Relaxed structures from a DFT study of Ru(tmm)(CO)3 adsorbed on Ru(0001) precovered with 10.1 H per nm²

They can include metastable forms and reference structures, such as a clean host or a free molecule. Learned potentials proposed many of the starting structures, and made any amorphous part.

A slab (C7H22O3Ru101), relaxed in rev-vdW-DF2 with the first 50 atoms held:
133
Lattice="13.5531 0 0 -6.7765 11.7373 0 0 0 25" pbc="T T F"
Ru 0 1.565 6
Ru 2.711 1.565 6
Ru 5.421 1.565 6
Ru 8.132 1.565 6
Ru 10.842 1.565 6
Ru -1.355 3.912 6
Ru 1.355 3.912 6
Ru 4.066 3.912 6
Ru 6.777 3.912 6
Ru 9.487 3.912 6
Ru -2.711 6.26 6
Ru 0 6.26 6
Ru 2.711 6.26 6
Ru 5.421 6.26 6
Ru 8.132 6.26 6
Ru -4.066 8.607 6
Ru -1.355 8.607 6
Ru 1.355 8.607 6
Ru 4.066 8.607 6
Ru 6.776 8.607 6
Ru -5.421 10.955 6
Ru -2.711 10.955 6
Ru 0 10.955 6
Ru 2.711 10.955 6
Ru 5.421 10.955 6
Ru 1.355 0.782 8.138
Ru 4.066 0.782 8.138
Ru 6.777 0.782 8.138
Ru 9.487 0.782 8.138
Ru 12.198 0.782 8.138
Ru 0 3.13 8.138
Ru 2.711 3.13 8.138
Ru 5.421 3.13 8.138
Ru 8.132 3.13 8.138
Ru 10.843 3.13 8.138
Ru -1.355 5.477 8.138
Ru 1.355 5.477 8.138
Ru 4.066 5.477 8.138
Ru 6.777 5.477 8.138
Ru 9.487 5.477 8.138
Ru -2.711 7.825 8.138
Ru 0 7.825 8.138
Ru 2.711 7.825 8.138
Ru 5.421 7.825 8.138
Ru 8.132 7.825 8.138
Ru -4.066 10.172 8.138
Ru -1.355 10.172 8.138
Ru 1.355 10.172 8.138
Ru 4.066 10.172 8.138
Ru 6.777 10.172 8.138
Ru -0.002 1.577 10.239
Ru 2.714 1.562 10.206
Ru 5.431 1.58 10.233
Ru 1.362 8.608 10.248
Ru 8.136 1.568 10.265
Ru 10.844 1.565 10.265
Ru -1.352 3.915 10.271
Ru 1.386 3.888 10.287
Ru 4.041 3.89 10.283
Ru 6.779 3.92 10.269
Ru 9.49 3.917 10.269
Ru -2.714 6.268 10.268
Ru 0.011 6.259 10.285
Ru 2.713 6.253 10.253
Ru 5.414 6.256 10.272
Ru 8.137 6.272 10.266
Ru -4.064 8.635 10.284
Ru -1.35 8.598 10.257
Ru 4.068 8.61 10.255
Ru 6.775 8.604 10.272
Ru 0.005 10.947 10.252
Ru 2.709 10.949 10.264
Ru 5.421 10.944 10.261
Ru -5.412 10.956 10.274
Ru -2.72 10.956 10.264
Ru 4.124 0.827 12.328
Ru 6.789 0.792 12.324
Ru 12.186 0.804 12.328
Ru 4.067 5.454 12.347
Ru -1.316 10.145 12.329
Ru 1.35 10.174 12.347
Ru 1.288 0.814 12.351
Ru 9.49 0.784 12.386
Ru -0.004 3.113 12.356
Ru 5.434 3.116 12.351
Ru 8.132 3.132 12.389
Ru 10.845 3.133 12.395
Ru -1.359 5.49 12.388
Ru 1.354 5.458 12.351
Ru 6.794 5.494 12.386
Ru 9.49 5.489 12.392
Ru -2.708 7.841 12.354
Ru -0.001 7.834 12.356
Ru 2.691 7.812 12.382
Ru 5.426 7.825 12.389
Ru 8.149 7.849 12.363
Ru 4.059 10.178 12.383
Ru 6.779 10.158 12.369
Ru 2.72 3.08 12.548
Ru -4.05 10.218 12.473
H -1.319 2.333 13.437
H 6.74 2.322 13.429
H 9.485 2.345 13.432
H -0.016 4.672 13.4
H 5.459 4.676 13.391
H 8.136 4.706 13.434
H 10.835 4.703 13.434
H 4.046 7.038 13.404
H -4.058 7.103 13.43
H -1.347 7.101 13.431
H 1.374 7.058 13.424
H 6.766 7.088 13.436
H 5.292 9.305 13.422
H 2.689 9.38 13.412
H 1.316 11.721 13.414
H 4.093 11.714 13.426
C -2.513 11.184 13.903
C -5.733 11.431 14.054
O -1.585 10.545 14.443
O 6.942 10.728 14.546
Ru 2.733 0.622 14.632
C 2.751 3.897 14.567
H 3.635 4.536 14.726
H 1.844 4.489 14.76
H 4.949 2.355 15.344
C 2.798 2.714 15.445
H 0.643 2.377 15.529
C 4.01 2.043 15.809
C 1.614 2.051 15.913
C -3.995 11.204 16.141
H 4.101 1.643 16.82
H 1.603 1.667 16.935
O -3.974 10.461 17.017

A slab (C7H22O3Ru101), relaxed in rev-vdW-DF2 with the first 50 atoms held:
133
Lattice="13.5531 0 0 -6.7765 11.7373 0 0 0 25" pbc="T T F"
Ru 0 1.565 6
Ru 2.711 1.565 6
Ru 5.421 1.565 6
Ru 8.132 1.565 6
Ru 10.842 1.565 6
Ru -1.355 3.912 6
Ru 1.355 3.912 6
Ru 4.066 3.912 6
Ru 6.777 3.912 6
Ru 9.487 3.912 6
Ru -2.711 6.26 6
Ru 0 6.26 6
Ru 2.711 6.26 6
Ru 5.421 6.26 6
Ru 8.132 6.26 6
Ru -4.066 8.607 6
Ru -1.355 8.607 6
Ru 1.355 8.607 6
Ru 4.066 8.607 6
Ru 6.776 8.607 6
Ru -5.421 10.955 6
Ru -2.711 10.955 6
Ru 0 10.955 6
Ru 2.711 10.955 6
Ru 5.421 10.955 6
Ru 1.355 0.782 8.138
Ru 4.066 0.782 8.138
Ru 6.777 0.782 8.138
Ru 9.487 0.782 8.138
Ru 12.198 0.782 8.138
Ru 0 3.13 8.138
Ru 2.711 3.13 8.138
Ru 5.421 3.13 8.138
Ru 8.132 3.13 8.138
Ru 10.843 3.13 8.138
Ru -1.355 5.477 8.138
Ru 1.355 5.477 8.138
Ru 4.066 5.477 8.138
Ru 6.777 5.477 8.138
Ru 9.487 5.477 8.138
Ru -2.711 7.825 8.138
Ru 0 7.825 8.138
Ru 2.711 7.825 8.138
Ru 5.421 7.825 8.138
Ru 8.132 7.825 8.138
Ru -4.066 10.172 8.138
Ru -1.355 10.172 8.138
Ru 1.355 10.172 8.138
Ru 4.066 10.172 8.138
Ru 6.777 10.172 8.138
Ru 2.707 1.574 10.208
Ru 5.42 1.567 10.238
Ru 0.01 1.562 10.255
Ru 8.133 1.562 10.267
Ru 10.848 1.561 10.274
Ru -1.35 3.914 10.275
Ru 1.377 3.893 10.282
Ru 4.05 3.892 10.287
Ru 6.778 3.917 10.261
Ru 9.488 3.916 10.261
Ru -2.712 6.263 10.265
Ru 0.01 6.262 10.291
Ru 2.713 6.257 10.261
Ru 5.417 6.26 10.285
Ru 8.137 6.259 10.25
Ru -4.065 8.615 10.268
Ru -1.349 8.604 10.268
Ru 1.36 8.608 10.254
Ru 4.066 8.605 10.255
Ru 6.771 8.61 10.273
Ru 2.707 10.948 10.265
Ru -5.415 10.97 10.27
Ru -2.709 10.963 10.252
Ru 0 10.954 10.26
Ru 5.421 10.953 10.251
Ru 6.783 0.81 12.315
Ru 12.192 0.787 12.343
Ru 5.476 3.1 12.329
Ru -4.068 10.156 12.329
Ru -1.355 10.155 12.348
Ru 1.308 0.769 12.45
Ru 4.107 0.802 12.366
Ru 9.468 0.792 12.388
Ru -0.017 3.119 12.355
Ru 8.116 3.117 12.36
Ru 10.841 3.131 12.387
Ru 4.067 5.443 12.383
Ru -1.362 5.475 12.391
Ru 1.348 5.456 12.371
Ru 6.789 5.46 12.387
Ru 9.498 5.478 12.391
Ru -2.697 7.843 12.354
Ru 2.693 7.846 12.385
Ru 5.425 7.834 12.39
Ru 8.148 7.834 12.381
Ru -0.01 7.859 12.366
Ru 1.332 10.165 12.359
Ru 4.075 10.184 12.385
Ru 6.779 10.168 12.352
Ru 2.723 3.163 12.485
H -1.346 2.345 13.424
H 9.464 2.337 13.431
H 5.535 4.639 13.403
H -0.063 4.664 13.414
H 8.13 4.693 13.425
H 10.827 4.704 13.442
H 6.769 7.037 13.417
H -4.063 7.058 13.419
H -1.346 7.102 13.432
H 1.365 7.101 13.41
H 4.054 7.084 13.395
H -5.397 9.383 13.428
H 2.696 9.387 13.422
H 5.415 9.415 13.432
H 1.307 11.735 13.417
H 4.063 11.719 13.42
C -2.412 11.704 14.129
C 2.792 4.435 14.272
C 0.845 0.511 14.361
H 3.666 5.131 14.414
H 1.886 5.056 14.476
O -1.72 10.826 14.608
Ru 2.833 1.297 14.659
O 0.018 0.172 15.139
H 5.039 3.048 15.217
C 2.882 3.39 15.321
H 0.73 3.103 15.494
C 4.11 2.762 15.718
C 1.708 2.796 15.874
C 2.831 0.192 16.204
H 4.225 2.455 16.759
H 1.72 2.461 16.912
O -3.938 11.252 17.135

A slab (C7H22O3Ru101), relaxed in rev-vdW-DF2 with the first 50 atoms held:
133
Lattice="13.5531 0 0 -6.7765 11.7373 0 0 0 25" pbc="T T F"
Ru 0 1.565 6
Ru 2.711 1.565 6
Ru 5.421 1.565 6
Ru 8.132 1.565 6
Ru 10.842 1.565 6
Ru -1.355 3.912 6
Ru 1.355 3.912 6
Ru 4.066 3.912 6
Ru 6.777 3.912 6
Ru 9.487 3.912 6
Ru -2.711 6.26 6
Ru 0 6.26 6
Ru 2.711 6.26 6
Ru 5.421 6.26 6
Ru 8.132 6.26 6
Ru -4.066 8.607 6
Ru -1.355 8.607 6
Ru 1.355 8.607 6
Ru 4.066 8.607 6
Ru 6.776 8.607 6
Ru -5.421 10.955 6
Ru -2.711 10.955 6
Ru 0 10.955 6
Ru 2.711 10.955 6
Ru 5.421 10.955 6
Ru 1.355 0.782 8.138
Ru 4.066 0.782 8.138
Ru 6.777 0.782 8.138
Ru 9.487 0.782 8.138
Ru 12.198 0.782 8.138
Ru 0 3.13 8.138
Ru 2.711 3.13 8.138
Ru 5.421 3.13 8.138
Ru 8.132 3.13 8.138
Ru 10.843 3.13 8.138
Ru -1.355 5.477 8.138
Ru 1.355 5.477 8.138
Ru 4.066 5.477 8.138
Ru 6.777 5.477 8.138
Ru 9.487 5.477 8.138
Ru -2.711 7.825 8.138
Ru 0 7.825 8.138
Ru 2.711 7.825 8.138
Ru 5.421 7.825 8.138
Ru 8.132 7.825 8.138
Ru -4.066 10.172 8.138
Ru -1.355 10.172 8.138
Ru 1.355 10.172 8.138
Ru 4.066 10.172 8.138
Ru 6.777 10.172 8.138
Ru -0.004 1.581 10.236
Ru 2.713 1.559 10.21
Ru 5.426 1.579 10.237
Ru 1.361 8.607 10.248
Ru 4.064 8.608 10.249
Ru 8.132 1.567 10.266
Ru 10.842 1.567 10.265
Ru -1.353 3.916 10.27
Ru 1.384 3.89 10.284
Ru 4.041 3.891 10.285
Ru 6.778 3.92 10.271
Ru 9.489 3.91 10.259
Ru -2.717 6.269 10.267
Ru 0.013 6.26 10.285
Ru 2.711 6.252 10.253
Ru 5.413 6.263 10.286
Ru 8.138 6.268 10.262
Ru -4.068 8.639 10.28
Ru -1.356 8.601 10.26
Ru 6.779 8.601 10.266
Ru 0.006 10.946 10.256
Ru 2.712 10.945 10.278
Ru 5.42 10.945 10.255
Ru -5.412 10.956 10.268
Ru -2.719 10.957 10.261
Ru 1.287 0.826 12.34
Ru 4.118 0.823 12.339
Ru 6.782 0.789 12.328
Ru 12.181 0.796 12.323
Ru 4.069 5.457 12.35
Ru -1.313 10.146 12.334
Ru 6.732 10.153 12.342
Ru 9.487 0.784 12.389
Ru -0.003 3.115 12.355
Ru 5.428 3.118 12.354
Ru 8.131 3.133 12.391
Ru 10.842 3.134 12.393
Ru -1.359 5.495 12.388
Ru 1.355 5.462 12.351
Ru 6.788 5.497 12.386
Ru 9.493 5.463 12.382
Ru -2.694 7.83 12.355
Ru 0 7.834 12.356
Ru 2.714 7.823 12.387
Ru 5.421 7.838 12.359
Ru 8.131 7.851 12.398
Ru 1.346 10.174 12.353
Ru 4.069 10.172 12.355
Ru 2.715 3.076 12.545
Ru -4.066 10.244 12.559
H -1.324 2.33 13.427
H 6.742 2.324 13.427
H 9.482 2.345 13.434
H -2.714 4.706 13.437
H -0.017 4.675 13.4
H 5.448 4.68 13.398
H 8.137 4.705 13.434
H 9.468 6.984 13.39
H -1.344 7.1 13.44
H 1.38 7.062 13.415
H 4.041 7.061 13.416
H 6.772 7.111 13.446
H 2.711 9.364 13.418
H 1.319 11.722 13.417
H 4.093 11.719 13.416
H -4.559 8.944 13.613
C -2.524 11.152 13.913
C -5.762 11.336 13.985
O -1.57 10.542 14.448
O 6.861 10.677 14.472
Ru 2.688 0.535 14.635
C 2.736 3.797 14.602
H 1.838 4.404 14.788
H 3.629 4.415 14.774
H 4.898 2.235 15.413
H 0.591 2.292 15.512
C 2.749 2.608 15.476
C 3.949 1.926 15.859
C 1.55 1.955 15.915
C -4.079 11.094 16.121
H 4.021 1.51 16.865
H 1.512 1.551 16.928
O -4.08 10.323 16.974

A slab (C7H22O3Ru101), relaxed in rev-vdW-DF2 with the first 50 atoms held:
133
Lattice="13.5531 0 0 -6.7765 11.7373 0 0 0 25" pbc="T T F"
Ru 0 1.565 6
Ru 2.711 1.565 6
Ru 5.421 1.565 6
Ru 8.132 1.565 6
Ru 10.842 1.565 6
Ru -1.355 3.912 6
Ru 1.355 3.912 6
Ru 4.066 3.912 6
Ru 6.777 3.912 6
Ru 9.487 3.912 6
Ru -2.711 6.26 6
Ru 0 6.26 6
Ru 2.711 6.26 6
Ru 5.421 6.26 6
Ru 8.132 6.26 6
Ru -4.066 8.607 6
Ru -1.355 8.607 6
Ru 1.355 8.607 6
Ru 4.066 8.607 6
Ru 6.776 8.607 6
Ru -5.421 10.955 6
Ru -2.711 10.955 6
Ru 0 10.955 6
Ru 2.711 10.955 6
Ru 5.421 10.955 6
Ru 1.355 0.782 8.138
Ru 4.066 0.782 8.138
Ru 6.777 0.782 8.138
Ru 9.487 0.782 8.138
Ru 12.198 0.782 8.138
Ru 0 3.13 8.138
Ru 2.711 3.13 8.138
Ru 5.421 3.13 8.138
Ru 8.132 3.13 8.138
Ru 10.843 3.13 8.138
Ru -1.355 5.477 8.138
Ru 1.355 5.477 8.138
Ru 4.066 5.477 8.138
Ru 6.777 5.477 8.138
Ru 9.487 5.477 8.138
Ru -2.711 7.825 8.138
Ru 0 7.825 8.138
Ru 2.711 7.825 8.138
Ru 5.421 7.825 8.138
Ru 8.132 7.825 8.138
Ru -4.066 10.172 8.138
Ru -1.355 10.172 8.138
Ru 1.355 10.172 8.138
Ru 4.066 10.172 8.138
Ru 6.777 10.172 8.138
Ru 0.003 6.258 10.25
Ru -4.065 8.617 10.219
Ru 0.001 1.566 10.281
Ru 2.712 1.569 10.254
Ru 5.423 1.566 10.276
Ru 8.134 1.565 10.257
Ru 10.843 1.563 10.252
Ru -1.349 3.917 10.272
Ru 1.364 3.907 10.268
Ru 4.064 3.913 10.251
Ru 6.769 3.913 10.278
Ru 9.489 3.917 10.273
Ru -2.717 6.274 10.265
Ru 2.713 6.26 10.262
Ru 5.427 6.259 10.251
Ru 8.135 6.277 10.257
Ru -1.363 8.607 10.258
Ru 1.352 8.603 10.269
Ru 4.075 8.6 10.267
Ru 6.791 8.604 10.26
Ru -5.404 10.937 10.277
Ru -2.723 10.937 10.28
Ru -0.001 10.956 10.273
Ru 2.712 10.961 10.252
Ru 5.426 10.956 10.274
Ru -1.359 5.477 12.347
Ru 6.808 5.454 12.33
Ru 9.468 5.464 12.333
Ru 0.021 7.84 12.344
Ru 5.4 7.842 12.343
Ru 1.364 0.765 12.378
Ru 4.066 0.781 12.357
Ru 6.774 0.792 12.39
Ru 9.484 0.763 12.388
Ru 12.189 0.782 12.388
Ru -0.006 3.146 12.393
Ru 2.733 3.143 12.357
Ru 5.425 3.142 12.366
Ru 10.828 3.139 12.386
Ru 8.13 3.152 12.36
Ru 1.347 5.482 12.385
Ru 4.077 5.468 12.385
Ru -2.667 7.805 12.432
Ru 2.712 7.854 12.361
Ru -1.331 10.165 12.354
Ru 1.385 10.157 12.359
Ru 4.044 10.159 12.361
Ru 6.75 10.165 12.354
Ru 8.098 7.796 12.457
Ru -4.058 10.237 12.453
H 8.154 0.002 13.424
H -1.351 2.347 13.429
H 1.366 2.4 13.389
H 6.749 2.357 13.43
H 9.485 2.356 13.416
H 0.006 4.718 13.434
H 2.735 4.695 13.425
H 5.413 4.7 13.427
H 10.808 4.693 13.418
H 1.357 7.043 13.415
H 4.077 7.037 13.411
H 0.022 9.385 13.417
H 5.409 9.375 13.424
H -1.274 11.719 13.404
H 4.035 11.731 13.429
H 6.698 11.71 13.403
C -4.049 11.618 14.188
C 7.614 7.497 14.335
H 1.824 0.53 14.377
H 3.605 0.58 14.359
C -2.163 7.593 14.354
Ru -4.03 8.538 14.653
O 6.833 7.084 15.124
O -1.318 7.206 15.091
H -1.875 10.325 15.325
H 7.358 10.308 15.338
C -4.036 10.612 15.287
C -5.239 10.02 15.784
C -2.826 10.028 15.775
C -4.043 7.454 16.206
H -5.288 9.717 16.83
H -2.768 9.721 16.82
O 9.509 6.804 17.157

A slab (C7H22O3Ru101), relaxed in rev-vdW-DF2 with the first 50 atoms held:
133
Lattice="13.5531 0 0 -6.7765 11.7373 0 0 0 25" pbc="T T F"
Ru 0 1.565 6
Ru 2.711 1.565 6
Ru 5.421 1.565 6
Ru 8.132 1.565 6
Ru 10.842 1.565 6
Ru -1.355 3.912 6
Ru 1.355 3.912 6
Ru 4.066 3.912 6
Ru 6.777 3.912 6
Ru 9.487 3.912 6
Ru -2.711 6.26 6
Ru 0 6.26 6
Ru 2.711 6.26 6
Ru 5.421 6.26 6
Ru 8.132 6.26 6
Ru -4.066 8.607 6
Ru -1.355 8.607 6
Ru 1.355 8.607 6
Ru 4.066 8.607 6
Ru 6.776 8.607 6
Ru -5.421 10.955 6
Ru -2.711 10.955 6
Ru 0 10.955 6
Ru 2.711 10.955 6
Ru 5.421 10.955 6
Ru 1.355 0.782 8.138
Ru 4.066 0.782 8.138
Ru 6.777 0.782 8.138
Ru 9.487 0.782 8.138
Ru 12.198 0.782 8.138
Ru 0 3.13 8.138
Ru 2.711 3.13 8.138
Ru 5.421 3.13 8.138
Ru 8.132 3.13 8.138
Ru 10.843 3.13 8.138
Ru -1.355 5.477 8.138
Ru 1.355 5.477 8.138
Ru 4.066 5.477 8.138
Ru 6.777 5.477 8.138
Ru 9.487 5.477 8.138
Ru -2.711 7.825 8.138
Ru 0 7.825 8.138
Ru 2.711 7.825 8.138
Ru 5.421 7.825 8.138
Ru 8.132 7.825 8.138
Ru -4.066 10.172 8.138
Ru -1.355 10.172 8.138
Ru 1.355 10.172 8.138
Ru 4.066 10.172 8.138
Ru 6.777 10.172 8.138
Ru 6.784 3.908 10.239
Ru 2.719 6.249 10.244
Ru 1.355 8.609 10.243
Ru 4.079 8.609 10.212
Ru -0.003 1.567 10.275
Ru 2.713 1.562 10.265
Ru 5.419 1.566 10.261
Ru 8.142 1.562 10.272
Ru 10.844 1.568 10.255
Ru -1.353 3.919 10.267
Ru 1.355 3.914 10.27
Ru 4.072 3.911 10.264
Ru 9.486 3.911 10.255
Ru -2.709 6.257 10.254
Ru -0.003 6.262 10.259
Ru 5.424 6.278 10.266
Ru 8.127 6.26 10.261
Ru -4.063 8.601 10.277
Ru -1.356 8.602 10.266
Ru 6.759 8.601 10.27
Ru 0.012 10.949 10.279
Ru 2.721 10.945 10.271
Ru -5.418 10.95 10.275
Ru -2.701 10.955 10.271
Ru 5.426 10.953 10.251
Ru 12.211 0.779 12.344
Ru 1.366 5.476 12.335
Ru 4.067 5.47 12.336
Ru -0.012 7.832 12.349
Ru 2.699 7.796 12.33
Ru 1.358 0.782 12.39
Ru 4.073 0.779 12.389
Ru 6.779 0.764 12.388
Ru 9.489 0.794 12.353
Ru 0.005 3.132 12.39
Ru 2.733 3.149 12.391
Ru 10.847 3.12 12.384
Ru 5.425 3.15 12.356
Ru 8.113 3.15 12.387
Ru -1.347 5.497 12.358
Ru 6.753 5.489 12.387
Ru 9.516 5.488 12.379
Ru -2.691 7.82 12.362
Ru 8.123 7.837 12.39
Ru -4.061 10.175 12.392
Ru -1.355 10.157 12.357
Ru 1.361 10.173 12.355
Ru 4.092 10.213 12.409
Ru 6.769 10.179 12.362
Ru 5.403 7.816 12.487
H 2.714 0.003 13.436
H 12.172 2.35 13.425
H 1.366 2.353 13.423
H 4.078 2.376 13.423
H 6.782 2.37 13.421
H 9.489 2.384 13.415
H -2.708 4.713 13.419
H 2.728 4.723 13.433
H 8.125 4.689 13.413
H 0.006 4.752 13.42
H -4.044 7.026 13.419
H -2.663 9.352 13.437
H 8.124 9.395 13.43
H -1.333 11.727 13.427
H 1.299 11.726 13.426
H 6.757 11.726 13.429
C 6.478 6.915 13.928
C 1.753 8.172 14.111
C 3.805 10.768 14.38
O 0.639 7.915 14.549
Ru 3.574 8.781 14.602
O 10.575 0.026 15.033
O 6.751 6.798 15.082
H 4.519 6.489 15.973
C 3.64 7.119 16.108
H 2.679 6.612 16.211
H 5.923 8.506 16.177
C 5.017 9.093 16.317
C 2.635 9.257 16.595
H 5.135 10.146 16.575
C 3.798 8.431 16.663
H 1.647 8.806 16.699
H 2.716 10.317 16.834

A slab (H16Ru100), relaxed in rev-vdW-DF2 with the first 50 atoms held:
116
Lattice="13.5531 0 0 -6.7765 11.7373 0 0 0 25" pbc="T T F"
Ru 0 1.565 6
Ru 2.711 1.565 6
Ru 5.421 1.565 6
Ru 8.132 1.565 6
Ru 10.842 1.565 6
Ru -1.355 3.912 6
Ru 1.355 3.912 6
Ru 4.066 3.912 6
Ru 6.777 3.912 6
Ru 9.487 3.912 6
Ru -2.711 6.26 6
Ru 0 6.26 6
Ru 2.711 6.26 6
Ru 5.421 6.26 6
Ru 8.132 6.26 6
Ru -4.066 8.607 6
Ru -1.355 8.607 6
Ru 1.355 8.607 6
Ru 4.066 8.607 6
Ru 6.776 8.607 6
Ru -5.421 10.955 6
Ru -2.711 10.955 6
Ru 0 10.955 6
Ru 2.711 10.955 6
Ru 5.421 10.955 6
Ru 1.355 0.782 8.138
Ru 4.066 0.782 8.138
Ru 6.777 0.782 8.138
Ru 9.487 0.782 8.138
Ru 12.198 0.782 8.138
Ru 0 3.13 8.138
Ru 2.711 3.13 8.138
Ru 5.421 3.13 8.138
Ru 8.132 3.13 8.138
Ru 10.843 3.13 8.138
Ru -1.355 5.477 8.138
Ru 1.355 5.477 8.138
Ru 4.066 5.477 8.138
Ru 6.777 5.477 8.138
Ru 9.487 5.477 8.138
Ru -2.711 7.825 8.138
Ru 0 7.825 8.138
Ru 2.711 7.825 8.138
Ru 5.421 7.825 8.138
Ru 8.132 7.825 8.138
Ru -4.066 10.172 8.138
Ru -1.355 10.172 8.138
Ru 1.355 10.172 8.138
Ru 4.066 10.172 8.138
Ru 6.777 10.172 8.138
Ru 2.71 1.565 10.247
Ru 0.002 1.563 10.272
Ru 5.42 1.562 10.267
Ru 8.131 1.564 10.268
Ru 10.846 1.564 10.268
Ru -1.353 3.915 10.271
Ru 1.358 3.91 10.268
Ru 4.067 3.916 10.254
Ru 6.774 3.914 10.269
Ru 9.488 3.912 10.265
Ru -2.713 6.26 10.266
Ru 0.001 6.258 10.257
Ru 2.711 6.264 10.267
Ru 5.428 6.256 10.259
Ru 8.131 6.266 10.253
Ru -4.066 8.606 10.268
Ru -1.357 8.608 10.259
Ru 1.353 8.607 10.263
Ru 4.072 8.604 10.262
Ru 6.782 8.605 10.256
Ru -5.417 10.95 10.257
Ru -2.713 10.958 10.267
Ru 0.002 10.953 10.271
Ru 2.712 10.955 10.265
Ru 5.424 10.953 10.273
Ru 4.046 0.781 12.341
Ru 6.818 5.491 12.344
Ru 9.466 5.499 12.341
Ru -2.717 7.828 12.325
Ru 8.144 7.821 12.324
Ru -4.06 10.152 12.329
Ru 1.389 0.762 12.362
Ru 6.759 0.788 12.393
Ru 9.483 0.762 12.392
Ru 12.205 0.78 12.393
Ru -0.001 3.128 12.396
Ru 2.733 3.1 12.358
Ru 5.425 3.128 12.364
Ru 10.826 3.141 12.394
Ru 8.133 3.153 12.362
Ru -1.373 5.514 12.368
Ru 1.339 5.484 12.391
Ru 4.079 5.469 12.388
Ru -0.018 7.835 12.364
Ru 5.438 7.829 12.362
Ru 2.712 7.857 12.367
Ru -1.393 10.155 12.366
Ru 1.381 10.155 12.368
Ru 4.047 10.155 12.37
Ru 6.811 10.155 12.363
H 1.399 2.321 13.419
H -1.355 2.355 13.432
H 6.753 2.362 13.428
H 9.485 2.367 13.425
H -2.735 4.743 13.418
H -0.003 4.718 13.425
H 2.727 4.687 13.405
H 5.423 4.706 13.415
H 4.085 7.046 13.408
H 1.338 7.051 13.413
H -0.031 9.361 13.419
H 5.453 9.357 13.418
H -6.725 11.71 13.417
H -1.405 11.73 13.418
H 1.359 11.725 13.426
H 4.056 11.721 13.427
